Relaxed surfaces of TaMo2ITe5 (Pmmn)

Miller indices refer to the conventional cell with roughly a = 3.6 Å, b = 14.8 Å, c = 18.6 Å. A slab's termination, or an adsorbate's site, needn't be the most stable one. Unless it was free, the lattice is the bulk crystal's, which may come from another functional.

A (010) slab (4 I, 8 Mo, 4 Ta and 20 Te atoms), relaxed in r2SCAN:
36
Lattice="3.6019 0 0 0 18.6949 0 0 0 25.9848" pbc="T T F"
Te 1.801 0.611 7.485
Te 0 3.691 7.529
Te 1.801 6.767 7.524
Te 0 9.845 7.532
Te 1.801 12.893 7.485
I 0 16.091 7.455
Mo 1.801 2.67 9.304
Mo 0 5.755 9.309
Mo 1.801 8.826 9.309
Mo 0 11.922 9.304
Ta 1.801 14.949 9.304
Ta 0 18.229 9.306
Te 1.801 0.609 11.125
Te 0 3.687 11.081
Te 1.801 6.769 11.095
Te 0 9.85 11.086
Te 1.801 12.896 11.126
I 0 16.088 11.153
I 1.801 2.607 14.831
Te 0 5.799 14.859
Te 1.801 8.845 14.899
Te 0 11.926 14.89
Te 1.801 15.008 14.904
Te 0 18.086 14.86
Ta 1.801 0.465 16.679
Ta 0 3.746 16.681
Mo 1.801 6.773 16.68
Mo 0 9.869 16.676
Mo 1.801 12.94 16.676
Mo 0 16.025 16.681
I 1.801 2.604 18.53
Te 0 5.802 18.5
Te 1.801 8.85 18.453
Te 0 11.928 18.461
Te 1.801 15.004 18.455
Te 0 18.084 18.499

A (031) slab (12 I, 24 Mo, 12 Ta and 60 Te atoms), relaxed in r2SCAN:
108
Lattice="3.6019 0 0 0 57.9948 0 0 0 33.8084" pbc="T T F"
I 0 0.723 7.397
Te 1.801 55.556 8.196
Te 0 23.167 8.281
Te 0 52.668 9.073
Ta 1.801 57.951 9.463
Te 1.801 49.694 9.863
Te 1.801 19.795 10.126
Mo 0 55.156 10.229
Ta 1.801 22.608 10.339
Te 0 46.729 10.672
I 0 1.675 10.833
Te 0 16.83 11.004
Mo 1.801 52.146 11.05
Te 1.801 43.745 11.435
Te 1.801 13.811 11.714
Mo 0 20.954 11.841
Te 1.801 56.542 11.776
Mo 0 49.187 11.85
Te 0 23.711 12.135
I 0 40.633 12.25
Te 0 10.832 12.412
Mo 1.801 18.256 12.492
Te 0 53.602 12.492
Mo 1.801 46.209 12.651
Te 1.801 37.554 13.121
I 1.801 7.721 13.172
Mo 0 15.218 13.2
Te 1.801 50.629 13.313
Ta 0 43.183 13.474
Mo 1.801 12.22 13.936
Te 1.801 20.631 13.865
Te 0 4.609 14
Te 0 34.627 13.968
Te 0 47.654 14.101
Ta 1.801 40.017 14.334
Te 0 17.643 14.449
Ta 0 9.283 14.682
Te 1.801 1.63 14.814
Te 1.801 31.658 14.763
Te 1.801 44.697 14.948
Mo 0 37.098 15.132
Te 1.801 14.658 15.17
Ta 1.801 6.102 15.495
Te 0 28.694 15.556
Te 0 56.639 15.6
I 0 41.602 15.819
Te 0 11.722 15.94
Mo 1.801 34.112 15.95
Mo 0 3.066 16.275
Te 1.801 25.714 16.28
Te 1.801 53.661 16.413
Te 1.801 38.516 16.632
Mo 0 31.144 16.749
I 1.801 8.632 16.755
Mo 1.801 0.086 17.06
I 0 22.598 17.053
Te 0 50.709 17.176
Te 0 35.564 17.395
Te 0 5.516 17.528
Mo 1.801 28.164 17.534
Te 1.801 19.508 17.869
Mo 0 55.113 17.859
I 1.801 47.623 17.989
Te 1.801 32.585 18.209
Te 1.801 2.536 18.252
Ta 0 25.128 18.313
Te 0 16.572 18.638
Mo 1.801 52.127 18.676
Te 0 44.528 18.86
Te 0 29.6 18.994
Te 0 57.567 19.045
Ta 1.801 21.946 19.126
Te 1.801 13.587 19.36
Ta 0 49.208 19.474
Te 1.801 41.571 19.707
Te 1.801 26.621 19.808
Te 1.801 54.598 19.84
Te 0 10.598 19.943
Mo 0 19.01 19.872
Ta 1.801 46.041 20.334
Te 0 38.595 20.496
Mo 1.801 16.011 20.608
I 0 23.509 20.636
Te 0 51.671 20.687
Mo 0 43.015 21.157
Mo 0 12.974 21.316
Te 1.801 35.623 21.316
Te 1.801 20.398 21.396
I 1.801 48.592 21.559
Te 1.801 7.519 21.674
Mo 1.801 10.275 21.968
Te 0 32.683 22.032
Mo 1.801 40.038 21.958
Te 0 17.419 22.094
Te 0 45.48 22.373
Te 1.801 14.4 22.805
Mo 0 37.079 22.758
I 1.801 29.555 22.975
Te 1.801 42.496 23.137
Ta 0 8.622 23.469
Mo 1.801 34.069 23.58
Te 0 11.435 23.682
Te 0 39.531 23.946
Ta 0 31.273 24.345
Te 1.801 36.557 24.735
Te 1.801 8.062 25.527
Te 0 33.669 25.612
I 1.801 30.507 26.411
